Relaxed point defects in Ba2Te3Se3 (Cm)

Each is one defect in a periodic cell, named by the atoms that it adds and removes. Nearby atoms may have rearranged, and its site needn't be the most stable one. Unless it was free, the lattice is the bulk crystal's, which may come from another functional.

Ba in place of one Te atom (Ba13Se18Te17, charge +3, atomic moments summing to 0.6 μB), loosely relaxed in r2SCAN:
48
Lattice="0 10.9549 0 -10.8428 0 4.2309 0.0753 0 12.8786" pbc="T T T"
Te -2.332 10.934 1.852
Se -0.07 3.388 2.103
Se -3.406 5.466 2.104
Se -0.04 7.54 2.102
Te -5.479 5.461 3.817
Ba -2.931 3.027 4.249
Ba -2.945 7.905 4.246
Ba -8.188 2.505 4.327
Ba -8.214 8.491 4.326
Te 0.025 5.47 4.549
Te -10.792 5.459 4.799
Te -5.346 10.953 4.912
Se -0.02 3.293 6.041
Se -0.007 7.672 6.041
Se -5.372 2.118 6.349
Te -7.53 5.49 6.28
Se -5.399 8.814 6.309
Se -8.595 0.02 6.49
Se -3.269 5.463 6.508
Te -2.369 10.94 6.635
Te -5.364 5.471 8.104
Te -0.017 0.018 8.299
Ba -7.799 2.614 8.537
Ba -7.774 8.344 8.531
Ba -2.664 2.929 8.57
Ba -2.659 8.003 8.555
Ba -10.803 10.882 8.593
Te -5.221 0.005 9.347
Te -7.597 5.495 10.64
Te -2.114 10.936 10.65
Se -0.001 3.379 10.691
Se -3.35 5.466 10.718
Se 0.001 7.581 10.677
Se -5.368 2.115 10.789
Se -5.356 8.851 10.781
Se -8.66 0.018 10.866
Te -5.401 5.489 12.408
Ba -8.239 2.663 12.786
Ba -2.631 3.041 12.788
Ba -2.616 7.899 12.78
Ba -8.246 8.322 12.794
Te -10.759 5.473 13.455
Te -4.888 -0.001 13.812
Te -7.58 5.491 14.935
Se -8.685 0.022 15.015
Se -5.47 2.166 14.964
Se -5.51 8.798 14.953
Te -10.731 0.018 16.647

Ba in place of one Te atom (Ba13Se18Te17, charge -1, atomic moments summing to 0.6 μB), relaxed in r2SCAN:
48
Lattice="0 10.9549 0 -10.8428 0 4.2309 0.0753 0 12.8786" pbc="T T T"
Te -0.107 5.472 0.641
Te -2.163 0.006 2.113
Se -0.111 3.367 2.114
Se -0.089 7.584 2.129
Se -3.361 5.492 2.179
Te -5.424 5.465 3.855
Te -0.056 10.947 4.088
Ba -8.44 2.863 4.237
Ba -8.44 8.1 4.235
Ba -2.701 3.066 4.319
Ba -2.666 7.89 4.313
Ba -5.68 10.95 4.287
Te -2.238 10.953 5.952
Se -8.579 0.005 6.188
Se -0.012 3.35 6.426
Se 0.004 7.598 6.434
Te -7.519 5.475 6.476
Se -5.265 2.099 6.577
Se -3.289 5.484 6.591
Se -5.302 8.845 6.582
Te -5.332 5.481 8.292
Ba -7.957 2.477 8.498
Ba -8 8.453 8.5
Ba -2.752 2.84 8.573
Ba -2.731 8.124 8.556
Te -5.265 10.933 8.556
Te -10.732 5.471 9.213
Se -8.78 0.003 10.622
Se -5.376 8.966 10.637
Te -1.889 0.005 10.675
Se -5.359 1.995 10.656
Se -0.016 3.358 10.678
Te -7.544 5.481 10.66
Se -3.276 5.488 10.729
Se 0.001 7.595 10.682
Te -5.322 5.473 12.393
Te -10.768 10.949 12.554
Ba -8.079 2.482 12.796
Ba -2.807 2.863 12.821
Ba -2.798 8.103 12.818
Ba -8.096 8.473 12.789
Te -5.357 0.014 12.961
Te -10.731 5.475 13.444
Se -5.402 8.85 14.721
Se -5.384 2.12 14.752
Te -7.519 5.482 14.883
Se -8.452 0.007 15.316
Te -10.578 10.953 16.951

Ba in place of one Se atom (Ba13Se17Te18, charge +2), relaxed in r2SCAN:
48
Lattice="0 10.9549 0 -10.8428 0 4.2309 0.0753 0 12.8786" pbc="T T T"
Se -0.034 3.389 1.934
Te -2.142 10.939 2.01
Se 0.006 7.622 2.128
Se -3.296 5.452 2.165
Se -5.413 2.018 2.251
Te -5.325 5.317 3.836
Ba -8.381 2.562 4.066
Ba -2.383 2.898 4.06
Ba -2.926 8.109 4.243
Ba -8.104 8.362 4.212
Te -10.797 5.586 4.796
Te -5.384 10.743 4.826
Te -0.002 5.636 4.886
Se -0.12 7.732 6.347
Te -2.406 0.187 6.368
Se -0.078 3.526 6.423
Te -7.52 5.309 6.412
Se -5.49 8.65 6.381
Se -8.556 0.175 6.48
Se -3.367 5.231 6.578
Ba -5.341 2.532 6.771
Te -10.751 0.022 7.955
Te -0.035 0.072 8.06
Te -5.393 5.521 8.344
Ba -2.691 8.064 8.542
Ba -8.165 8.436 8.541
Ba -8.611 2.739 8.69
Ba -2.232 2.988 8.767
Te -5.277 10.708 9.104
Se -5.428 2.143 10.117
Se -8.751 0.094 10.722
Te -7.556 5.515 10.683
Se -3.272 5.473 10.75
Se 0.027 7.668 10.711
Se -5.506 8.779 10.723
Te -2.157 10.948 10.659
Te -5.334 5.438 12.464
Ba -7.916 2.51 12.817
Ba -2.723 2.87 12.846
Ba -2.685 8.032 12.833
Ba -8.232 8.46 12.798
Te -10.641 5.59 13.47
Te -5.277 10.946 13.502
Se -5.466 8.691 14.655
Se -10.674 3.458 14.949
Te -7.44 5.47 14.927
Se -8.656 10.937 14.998
Te -10.737 10.921 16.6

Ba in place of one Se atom (Ba13Se17Te18, charge +4), loosely relaxed in r2SCAN:
48
Lattice="0 10.9549 0 -10.8428 0 4.2309 0.0753 0 12.8786" pbc="T T T"
Te -2.213 10.951 2.141
Se -3.221 5.475 2.151
Te -5.326 5.459 3.705
Ba -8.156 2.973 3.946
Ba -8.204 8.011 3.949
Ba -2.774 8.016 4.242
Ba -2.82 2.93 4.252
Te -0.462 10.942 4.328
Te -5.638 0.008 4.602
Te -10.736 5.464 4.935
Te 0.021 5.47 4.958
Se -5.976 8.976 6.247
Se -5.925 1.999 6.262
Ba -8.637 0.027 6.435
Se -10.746 3.283 6.369
Se -0.023 3.372 6.433
Te -7.519 5.487 6.351
Se -3.298 5.482 6.417
Se -0.015 7.577 6.438
Se -10.751 7.658 6.366
Te -2.269 10.946 6.493
Te -5.311 5.482 8.076
Ba -2.624 3.087 8.61
Ba -2.617 7.862 8.61
Ba -8.116 3.022 8.749
Ba -8.12 7.952 8.75
Te -5.201 0.006 9.335
Te -2.177 0 10.419
Se -8.717 0.014 10.619
Se -5.357 2.16 10.702
Se 0.047 3.379 10.666
Se 0.049 7.572 10.66
Se -5.373 8.809 10.698
Te -7.419 5.483 10.837
Se -3.124 5.479 10.825
Te -10.675 0.004 12.454
Te -5.132 5.467 12.464
Ba -8.084 2.565 12.767
Ba -2.612 2.863 12.85
Ba -2.609 8.083 12.846
Ba -8.097 8.409 12.77
Te -10.701 5.469 13.398
Te -5.297 10.951 13.439
Te -7.401 5.49 14.734
Se -8.679 0.014 14.844
Se -5.375 2.098 14.946
Se -5.39 8.863 14.942
Te -10.652 10.94 16.51

Te in place of one Ba atom (Ba11Se18Te19, charge +2), relaxed in r2SCAN:
48
Lattice="0 10.9549 0 -10.8428 0 4.2309 0.0753 0 12.8786" pbc="T T T"
Te -2.169 0.01 2.113
Se -3.205 5.463 2.113
Te -5.288 5.444 3.699
Te -0.046 0.06 3.965
Ba -8.276 8.424 4.094
Ba -2.787 2.878 4.248
Ba -2.745 8.021 4.237
Te -5.514 10.856 4.622
Te -10.741 5.516 4.663
Te -8.185 2.662 5.47
Se -5.585 1.998 6.185
Se -10.803 3.42 6.203
Te -7.457 5.438 6.219
Se -10.799 7.567 6.221
Se -5.576 8.824 6.208
Se 0.002 7.588 6.338
Te -2.154 10.938 6.346
Se -0.036 3.375 6.409
Se -8.836 0.108 6.462
Se -3.285 5.426 6.485
Te -5.36 5.384 8.097
Te 0.031 10.919 8.261
Ba -2.632 8.019 8.546
Ba -2.632 2.887 8.598
Ba -8.151 8.406 8.581
Ba -8.135 2.498 8.914
Te -10.751 5.453 9.131
Te -5.336 10.945 9.151
Te -7.536 5.471 10.648
Se -5.431 8.807 10.559
Se -5.374 2.08 10.67
Se -0.02 3.383 10.661
Se -3.312 5.483 10.679
Se -0.006 7.535 10.714
Te -2.129 10.924 10.659
Se -8.727 10.915 10.86
Te -5.339 5.478 12.413
Ba -2.734 2.889 12.78
Ba -2.711 8.077 12.803
Ba -8.083 8.321 12.812
Ba -8.087 2.574 13.121
Te -10.74 5.452 13.393
Te -5.261 10.946 13.449
Se -5.334 2.068 14.946
Te -7.454 5.513 14.904
Se -8.782 10.897 14.901
Se -5.382 8.845 14.963
Te -10.752 0.066 16.622

Te in place of one Ba atom (Ba11Se18Te19, charge +4, atomic moments summing to 1.2 μB), relaxed in r2SCAN:
48
Lattice="0 10.9549 0 -10.8428 0 4.2309 0.0753 0 12.8786" pbc="T T T"
Te -2.122 0.044 2.096
Se -3.189 5.464 2.152
Te -5.279 5.436 3.735
Te -0.01 0.076 3.936
Ba -8.19 8.375 4.151
Ba -2.719 2.906 4.258
Ba -2.698 8.026 4.253
Te -10.736 5.499 4.656
Te -5.481 10.859 4.665
Te -8.148 2.647 5.433
Se -5.569 2.025 6.178
Se -10.764 3.39 6.169
Te -7.476 5.41 6.236
Se -10.778 7.568 6.192
Se -5.54 8.838 6.249
Se 0 7.572 6.349
Te -2.142 10.934 6.328
Se -0.054 3.355 6.432
Se -8.788 0.106 6.465
Se -3.305 5.442 6.499
Te -5.372 5.38 8.106
Te 0.039 10.904 8.207
Ba -2.672 8.054 8.515
Ba -2.742 2.891 8.562
Ba -8.135 8.388 8.584
Ba -8.134 2.517 8.894
Te -5.372 0.007 9.184
Te -10.743 5.433 9.162
Se -0.118 3.358 10.642
Se -5.401 8.83 10.586
Te -2.1 0.023 10.7
Se -5.4 2.083 10.714
Te -7.559 5.471 10.662
Se -3.344 5.515 10.66
Se 0.029 7.481 10.682
Se -8.724 10.905 10.839
Te -5.358 5.504 12.408
Ba -2.789 2.972 12.798
Ba -2.7 8.022 12.834
Ba -8.119 8.288 12.756
Ba -8.146 2.575 13.095
Te -5.328 -0.001 13.443
Te -10.787 5.411 13.39
Te -7.416 5.522 14.929
Se -5.407 8.863 14.92
Se -8.781 10.808 14.897
Se -5.361 2.036 14.955
Te -10.712 0.171 16.579

Te in place of one Ba atom (Ba11Se18Te19, charge -2), relaxed in r2SCAN:
48
Lattice="0 10.9549 0 -10.8428 0 4.2309 0.0753 0 12.8786" pbc="T T T"
Te -0.051 5.44 0.666
Te -2.182 0.011 2.116
Se -3.25 5.558 2.072
Se -0.015 7.584 2.105
Se -0.311 3.407 2.206
Te -5.35 5.596 3.558
Ba -2.725 8.106 4.247
Ba -8.234 8.385 4.16
Ba -2.952 2.929 4.251
Te -7.789 3.01 4.746
Te 0.018 5.492 4.87
Te -5.414 0.034 5.064
Te -7.7 5.337 6.112
Se -0.077 3.35 6.299
Se -3.291 5.495 6.438
Se -0.004 7.606 6.382
Se -5.456 8.758 6.364
Te -2.146 10.936 6.401
Se -8.755 10.757 6.484
Se -5.255 1.915 6.839
Te -5.429 5.406 7.97
Te -10.813 10.846 8.084
Ba -8.298 2.512 8.218
Ba -2.595 2.928 8.567
Ba -2.717 8.033 8.557
Ba -8.083 8.378 8.618
Te -5.285 10.913 9.178
Se -5.395 2.084 10.642
Se -0.001 3.404 10.624
Te -7.585 5.387 10.563
Te -2.052 10.945 10.635
Se -8.649 0.034 10.708
Se -3.249 5.483 10.729
Se 0.005 7.606 10.666
Se -5.393 8.758 10.727
Te -5.367 5.459 12.302
Te -10.724 10.929 12.332
Ba -2.722 2.87 12.779
Ba -2.699 8.099 12.814
Ba -8.059 8.432 12.802
Ba -8.088 2.563 12.961
Te -10.741 5.499 13.393
Te -5.264 10.951 13.391
Se -5.332 2.123 14.823
Te -7.518 5.573 14.761
Se -5.388 8.867 14.973
Se -8.606 0.012 15.051
Te -10.671 0.08 16.628

Te in place of one Ba atom (Ba11Se18Te19, charge -4), loosely relaxed in r2SCAN:
48
Lattice="0 10.9549 0 -10.8428 0 4.2309 0.0753 0 12.8786" pbc="T T T"
Se -0.054 7.575 2.132
Te -2.14 10.936 2.137
Se -0.27 3.395 2.224
Se -3.382 5.537 2.179
Te -5.454 5.518 3.864
Te -8.029 2.585 4.066
Ba -2.961 2.883 4.235
Ba -2.87 8.088 4.309
Ba -7.698 8.571 4.328
Te -5.973 0.934 4.688
Te -0.051 5.499 4.844
Te -10.749 5.444 4.932
Se -0.17 3.331 6.27
Te -7.54 5.512 6.421
Se -0.011 7.58 6.385
Te -2.194 10.951 6.416
Se -3.363 5.45 6.5
Se -5.29 8.898 6.553
Se -8.734 10.787 6.587
Se -5.467 2.029 6.976
Te -10.805 10.807 8.159
Ba -8.404 2.582 8.324
Te -5.39 5.455 8.259
Ba -2.672 2.904 8.578
Ba -2.791 8.01 8.563
Ba -7.921 8.324 8.578
Te -5.33 10.836 8.889
Te 0.049 5.489 9.107
Se 0.005 3.38 10.58
Se 0.013 7.553 10.631
Te -2.053 10.882 10.619
Se -8.655 0.043 10.726
Se -5.344 1.972 10.662
Te -7.562 5.365 10.668
Se -5.345 8.749 10.719
Se -3.244 5.448 10.808
Te -10.742 10.899 12.327
Te -5.37 5.488 12.485
Ba -7.999 8.316 12.743
Ba -2.533 2.878 12.752
Ba -2.66 8.061 12.847
Te -5.222 0.005 13.043
Ba -8.012 2.506 13.194
Se -5.109 2.148 14.497
Se -5.316 8.947 14.836
Se -8.712 10.678 14.81
Te -7.503 5.619 14.874
Te -10.637 10.942 16.553

Te in place of one Ba atom (Ba11Se18Te19, charge +1, atomic moments summing to 0.6 μB), loosely relaxed in r2SCAN:
48
Lattice="0 10.9549 0 -10.8428 0 4.2309 0.0753 0 12.8786" pbc="T T T"
Se -0.003 3.437 1.968
Te -2.158 0.002 2.086
Se -3.206 5.468 2.106
Te -5.278 5.433 3.709
Te -0.026 0.035 3.935
Ba -8.274 8.424 4.119
Ba -2.773 2.879 4.225
Ba -2.761 8.038 4.234
Te -5.492 10.841 4.638
Te -10.756 5.537 4.676
Te -8.157 2.683 5.567
Se -5.526 1.997 6.183
Te -7.457 5.48 6.203
Se -10.828 7.591 6.238
Se -5.542 8.806 6.229
Se -0.005 7.595 6.334
Te -2.164 10.936 6.349
Se -8.817 0.036 6.44
Se -0.052 3.378 6.405
Se -3.271 5.434 6.478
Te -5.35 5.409 8.091
Te 0.027 10.919 8.252
Ba -2.659 8.03 8.529
Ba -2.656 2.885 8.581
Ba -8.154 8.406 8.57
Ba -8.158 2.492 8.939
Te -10.765 5.461 9.123
Te -5.343 10.945 9.153
Se -0.035 3.387 10.644
Se -5.433 8.811 10.572
Te -2.134 10.911 10.648
Se -5.383 2.082 10.679
Te -7.537 5.475 10.651
Se -3.31 5.484 10.678
Se -0.006 7.559 10.684
Se -8.716 10.905 10.868
Te -5.341 5.48 12.417
Ba -2.717 2.888 12.781
Ba -2.686 8.074 12.807
Ba -8.1 8.313 12.823
Ba -8.089 2.561 13.142
Te -10.756 5.462 13.384
Te -5.258 10.938 13.439
Se -5.323 2.063 14.939
Te -7.452 5.489 14.914
Se -5.387 8.832 14.944
Se -8.775 10.892 14.908
Te -10.757 0.065 16.624

Te in place of one Ba atom (Ba11Se18Te19, charge +3, atomic moments summing to 0.6 μB), relaxed in r2SCAN:
48
Lattice="0 10.9549 0 -10.8428 0 4.2309 0.0753 0 12.8786" pbc="T T T"
Te -2.135 0.019 2.122
Se -3.19 5.45 2.142
Te -5.271 5.43 3.729
Te -0.03 0.072 3.98
Ba -8.289 8.438 4.109
Ba -2.727 8.027 4.249
Ba -2.723 2.887 4.265
Te -5.509 10.856 4.619
Te -10.731 5.524 4.658
Te -8.184 2.667 5.448
Se -5.575 2.003 6.16
Se -10.778 3.427 6.2
Te -7.46 5.438 6.216
Se -10.82 7.572 6.215
Se -5.583 8.827 6.203
Te -2.149 10.927 6.345
Se -0.019 3.376 6.42
Se -0.012 7.585 6.352
Se -8.818 0.125 6.474
Se -3.287 5.426 6.489
Te -5.361 5.372 8.094
Te 0.042 10.924 8.265
Ba -2.648 2.873 8.592
Ba -2.671 8.048 8.551
Ba -8.16 8.393 8.581
Ba -8.106 2.507 8.899
Te -10.737 5.455 9.146
Te -5.346 10.926 9.158
Se -5.451 8.799 10.573
Se -5.368 2.044 10.694
Se -0.02 3.39 10.652
Te -7.53 5.468 10.662
Se -3.32 5.484 10.672
Se -0.018 7.53 10.708
Te -2.116 10.94 10.684
Se -8.737 10.924 10.845
Te -5.332 5.459 12.415
Ba -2.706 2.914 12.774
Ba -2.706 8.053 12.82
Ba -8.165 8.3 12.781
Ba -8.133 2.613 13.081
Te -10.771 5.456 13.389
Te -5.3 10.917 13.413
Se -5.338 1.999 14.927
Te -7.427 5.533 14.938
Se -5.409 8.835 14.917
Se -8.784 10.913 14.881
Te -10.734 0.106 16.63

Te in place of one Ba atom (Ba11Se18Te19, charge -1, atomic moments summing to 0.6 μB), loosely relaxed in r2SCAN:
48
Lattice="0 10.9549 0 -10.8428 0 4.2309 0.0753 0 12.8786" pbc="T T T"
Te -2.183 0.002 2.074
Se -3.24 5.559 2.058
Se -0.237 3.376 2.212
Te -5.315 5.614 3.594
Te 0.009 10.868 3.84
Ba -2.874 2.954 4.226
Ba -2.69 8.111 4.235
Ba -8.266 8.44 4.154
Te -7.692 2.982 4.831
Te -10.789 5.392 4.909
Te 0.024 5.478 4.9
Te -5.421 10.876 4.877
Te -7.642 5.377 6.213
Se -0.064 3.347 6.343
Se -10.827 7.562 6.321
Se -5.489 8.754 6.321
Te -2.172 0.006 6.395
Se -3.27 5.493 6.45
Se -0.006 7.604 6.392
Se -5.33 1.962 6.539
Se -8.766 10.793 6.48
Te -5.383 5.398 8
Ba -8.27 2.479 8.354
Ba -2.684 8.046 8.539
Ba -2.643 2.895 8.561
Ba -8.135 8.408 8.609
Te -5.351 10.925 9.163
Se -5.434 2.103 10.601
Te -7.587 5.412 10.577
Se -8.684 0.031 10.741
Te -2.084 0.004 10.655
Se -0.019 3.373 10.653
Se -3.275 5.484 10.706
Se 0.001 7.599 10.669
Se -5.405 8.792 10.658
Te -5.365 5.479 12.327
Te -10.773 10.942 12.368
Ba -2.71 2.89 12.799
Ba -2.648 8.098 12.806
Ba -8.108 8.406 12.806
Ba -8.107 2.575 12.967
Te -5.261 0.004 13.435
Te -10.765 5.472 13.426
Te -7.51 5.556 14.823
Se -5.362 2.104 14.91
Se -8.644 0.017 15.001
Se -5.383 8.855 14.969
Te -10.675 0.073 16.626

Te in place of one Ba atom (Ba11Se18Te19, charge -3, atomic moments summing to 0.6 μB), loosely relaxed in r2SCAN:
48
Lattice="0 10.9549 0 -10.8428 0 4.2309 0.0753 0 12.8786" pbc="T T T"
Se -0.033 7.587 2.129
Te -2.168 10.937 2.141
Se -0.196 3.386 2.22
Se -3.361 5.521 2.199
Te -7.984 2.648 3.941
Te -5.394 5.499 3.923
Ba -2.885 2.896 4.238
Ba -2.861 8.106 4.308
Ba -7.76 8.516 4.334
Te -5.963 0.981 4.694
Te -10.723 5.451 4.94
Te -0.03 5.497 4.859
Se -0.147 3.345 6.307
Te -7.53 5.508 6.41
Se -0.007 7.589 6.381
Te -2.199 10.951 6.422
Se -3.344 5.472 6.509
Se -5.314 8.941 6.501
Se -8.772 10.87 6.516
Se -5.489 2.078 6.965
Te -10.815 10.827 8.135
Te -5.378 5.45 8.238
Ba -8.375 2.578 8.418
Ba -7.974 8.353 8.54
Ba -2.683 2.913 8.585
Ba -2.797 8.054 8.555
Te -5.372 10.845 8.895
Te 0.044 5.492 9.112
Se 0.015 3.373 10.565
Se -0.007 7.553 10.64
Te -2.063 10.911 10.63
Se -8.664 0.015 10.731
Se -5.375 1.962 10.658
Te -7.549 5.37 10.656
Se -5.381 8.757 10.684
Se -3.247 5.462 10.836
Te -10.753 10.9 12.324
Te -5.346 5.416 12.458
Ba -2.492 2.89 12.781
Ba -8.06 8.272 12.764
Ba -2.666 8.069 12.863
Ba -8.007 2.467 13.086
Te -5.248 10.916 13.053
Se -5.104 2.114 14.49
Se -5.346 8.908 14.841
Se -8.686 10.669 14.852
Te -7.519 5.531 15.001
Te -10.653 10.895 16.552

Te in place of one Se atom (Ba12Se17Te19, charge +2), relaxed in r2SCAN:
48
Lattice="0 10.9549 0 -10.8428 0 4.2309 0.0753 0 12.8786" pbc="T T T"
Se -0.049 3.348 2.03
Se -3.296 5.504 2.14
Se 0.012 7.53 2.112
Te -2.148 10.951 2.071
Te -5.343 5.448 3.759
Ba -8.303 2.585 4.177
Ba -2.623 2.937 4.201
Ba -8.259 8.313 4.215
Ba -2.786 8.062 4.25
Te -5.43 10.834 4.706
Te -10.826 5.469 4.814
Se -5.511 8.79 6.253
Se -8.721 0.005 6.436
Te -2.156 0.045 6.443
Te -5.365 2.113 6.356
Se -0.017 3.4 6.385
Te -7.521 5.404 6.388
Se -0.026 7.638 6.351
Se -3.242 5.514 6.506
Te -10.781 10.933 8.034
Te -5.311 5.512 8.115
Ba -8.131 8.377 8.537
Ba -8.246 2.591 8.577
Ba -2.606 2.993 8.627
Ba -2.699 8.072 8.583
Te -10.782 5.51 9.147
Te -5.367 0.014 9.197
Se -5.437 2.141 10.638
Te -2.134 0.031 10.668
Se 0.049 3.398 10.679
Te -7.555 5.492 10.661
Se 0.005 7.615 10.687
Se -5.414 8.847 10.65
Se -8.695 0 10.776
Se -3.263 5.51 10.776
Te -10.766 0.063 12.384
Te -5.33 5.48 12.393
Ba -8.057 2.584 12.834
Ba -2.699 8.088 12.839
Ba -8.112 8.362 12.823
Ba -2.73 2.897 12.855
Te -10.705 5.513 13.447
Te -5.308 10.934 13.457
Te -7.499 5.439 14.929
Se -5.435 8.82 14.916
Se -5.372 2.061 14.983
Se -8.707 10.927 14.985
Te -10.75 10.924 16.645

Te in place of one Se atom (Ba12Se17Te19, charge +1, atomic moments summing to 0.6 μB), loosely relaxed in r2SCAN:
48
Lattice="0 10.9549 0 -10.8428 0 4.2309 0.0753 0 12.8786" pbc="T T T"
Se -0.049 3.354 2.045
Se -0.009 7.571 2.106
Te -2.154 10.943 2.068
Se -3.29 5.496 2.153
Te -5.351 5.47 3.768
Ba -8.293 2.593 4.179
Ba -2.637 2.936 4.213
Ba -8.226 8.322 4.218
Ba -2.781 8.063 4.256
Te -5.392 10.841 4.747
Te -10.818 5.483 4.831
Se -5.492 8.785 6.287
Se -8.712 0.013 6.441
Te -2.151 0.027 6.409
Te -5.411 2.137 6.38
Se -0.016 3.39 6.388
Te -7.543 5.431 6.364
Se -0.024 7.626 6.369
Se -3.245 5.514 6.496
Te -10.785 10.947 8.038
Te -5.325 5.476 8.098
Ba -8.13 8.381 8.536
Ba -8.236 2.604 8.576
Ba -2.614 2.974 8.615
Ba -2.71 8.086 8.575
Te -10.773 5.506 9.146
Te -5.351 0.005 9.19
Se -5.43 2.135 10.644
Te -7.545 5.473 10.647
Te -2.131 0.001 10.665
Se 0.03 3.381 10.68
Se 0.005 7.615 10.686
Se -5.426 8.838 10.657
Se -8.69 0.01 10.759
Se -3.253 5.504 10.771
Te -10.769 0.019 12.365
Te -5.33 5.481 12.384
Ba -8.067 2.582 12.827
Ba -2.719 2.892 12.85
Ba -2.701 8.078 12.84
Ba -8.116 8.366 12.819
Te -10.723 5.502 13.453
Te -5.312 10.939 13.458
Te -7.506 5.448 14.926
Se -5.424 8.812 14.906
Se -5.383 2.078 14.977
Se -8.684 10.939 14.999
Te -10.749 0.002 16.637

Se in place of one Ba atom (Ba11Se19Te18, charge +2), loosely relaxed in r2SCAN:
48
Lattice="0 10.9549 0 -10.8428 0 4.2309 0.0753 0 12.8786" pbc="T T T"
Te -2.156 0.029 2.089
Se -3.225 5.49 2.099
Te -5.303 5.427 3.691
Te -0.003 0.012 3.886
Ba -8.27 8.39 4.105
Ba -2.761 2.895 4.249
Ba -2.752 8.045 4.247
Te -5.547 10.878 4.632
Te -10.73 5.453 4.696
Se -8.076 2.738 5.735
Se -5.602 2.011 6.18
Se -10.753 3.388 6.201
Te -7.449 5.35 6.167
Se -10.793 7.525 6.231
Se -5.586 8.825 6.206
Se -0.014 7.589 6.301
Te -2.214 0.01 6.37
Se -0.059 3.366 6.377
Se -8.822 0.049 6.459
Se -3.303 5.443 6.487
Te -5.387 5.371 8.088
Te -0.013 10.94 8.219
Ba -2.649 8.048 8.53
Ba -2.661 2.897 8.594
Ba -8.14 8.388 8.566
Ba -8.153 2.47 8.906
Te -10.771 5.445 9.095
Te -5.351 10.945 9.161
Se -0.045 3.384 10.637
Se -5.432 8.803 10.565
Se -5.38 2.082 10.682
Te -7.559 5.456 10.654
Se -3.322 5.515 10.695
Se -0.006 7.545 10.665
Te -2.12 10.953 10.687
Se -8.749 10.886 10.851
Te -5.352 5.466 12.404
Ba -2.725 2.9 12.79
Ba -2.701 8.088 12.8
Ba -8.107 8.316 12.797
Ba -8.093 2.538 13.154
Te -10.759 5.455 13.373
Te -5.269 10.944 13.432
Se -5.321 2.064 14.942
Te -7.472 5.508 14.917
Se -5.391 8.85 14.95
Se -8.771 10.859 14.935
Te -10.724 0.068 16.642

Se in place of one Ba atom (Ba11Se19Te18, charge +4), loosely relaxed in r2SCAN:
48
Lattice="0 10.9549 0 -10.8428 0 4.2309 0.0753 0 12.8786" pbc="T T T"
Se 0.005 7.6 1.849
Te -2.084 0.067 2.127
Se -0.053 3.474 2.06
Se -3.206 5.439 2.228
Te -5.331 5.411 3.842
Te -0.033 0.025 4.059
Ba -8.147 8.359 4.123
Ba -2.761 8.05 4.243
Ba -2.741 2.851 4.322
Te -10.806 5.697 4.354
Te -5.487 0.063 4.836
Se -8.996 2.423 5.39
Te -7.523 5.438 6.215
Se -5.59 8.916 6.29
Se -8.853 0.211 6.399
Se -5.356 2.04 6.399
Se -3.325 5.478 6.438
Se -0.041 7.585 6.394
Te -2.021 10.928 6.351
Se 0.018 3.423 6.511
Te -5.409 5.412 8.022
Ba -2.733 2.91 8.559
Ba -2.738 8.012 8.569
Ba -8.166 8.276 8.574
Ba -8.004 2.553 8.677
Te 0.04 5.401 9.029
Te -5.392 10.907 9.089
Te -10.739 5.468 9.189
Se -5.438 8.773 10.528
Se -5.319 2.031 10.617
Se 0.022 3.396 10.576
Te -2.072 0.019 10.687
Te -7.532 5.434 10.663
Se -3.305 5.485 10.702
Se -0.004 7.426 10.821
Se -8.647 10.916 10.823
Te -5.331 5.429 12.427
Te -10.684 10.866 12.479
Ba -2.722 2.965 12.802
Ba -2.814 8.012 12.847
Ba -8.045 8.277 12.751
Ba -8.017 2.55 13
Te -5.241 10.912 13.493
Te -7.39 5.441 14.938
Se -5.435 8.823 14.947
Se -8.723 10.866 14.902
Se -5.302 2.004 14.968
Te -10.683 0.1 16.566

Se in place of one Ba atom (Ba11Se19Te18, charge -2), relaxed in r2SCAN:
48
Lattice="0 10.9549 0 -10.8428 0 4.2309 0.0753 0 12.8786" pbc="T T T"
Te -0.051 5.447 0.671
Se -3.269 5.544 2.099
Se -0.03 7.601 2.101
Te -2.163 10.946 2.101
Se -0.313 3.414 2.2
Te -5.362 5.55 3.599
Ba -8.239 8.403 4.135
Ba -2.93 2.907 4.253
Ba -2.739 8.104 4.251
Te 0.018 5.487 4.871
Te -5.416 0.009 5.035
Se -7.806 3.178 5.012
Te -7.713 5.375 6.104
Se -0.068 3.348 6.304
Se -3.278 5.486 6.435
Se -0.005 7.604 6.378
Se -5.463 8.746 6.36
Se -8.721 10.802 6.445
Te -2.123 10.916 6.388
Se -5.24 1.919 6.763
Te -5.419 5.41 7.949
Te -10.778 10.872 8.05
Ba -8.258 2.545 8.195
Ba -2.604 2.911 8.559
Ba -2.716 8.027 8.552
Ba -8.106 8.399 8.601
Te -5.297 10.91 9.172
Se -5.397 2.087 10.627
Se -0.002 3.387 10.624
Te -7.586 5.39 10.561
Te -2.062 10.92 10.638
Se -8.641 0.027 10.71
Se -3.25 5.478 10.744
Se -0.002 7.594 10.661
Se -5.399 8.772 10.707
Te -5.37 5.461 12.307
Te -10.716 10.916 12.331
Ba -2.725 2.863 12.792
Ba -2.691 8.092 12.819
Ba -8.083 8.383 12.788
Ba -8.086 2.564 12.948
Te -5.27 0.006 13.425
Te -10.75 5.482 13.392
Te -7.531 5.524 14.811
Se -5.34 2.133 14.86
Se -5.391 8.864 14.967
Se -8.621 10.943 14.988
Te -10.658 0.089 16.596
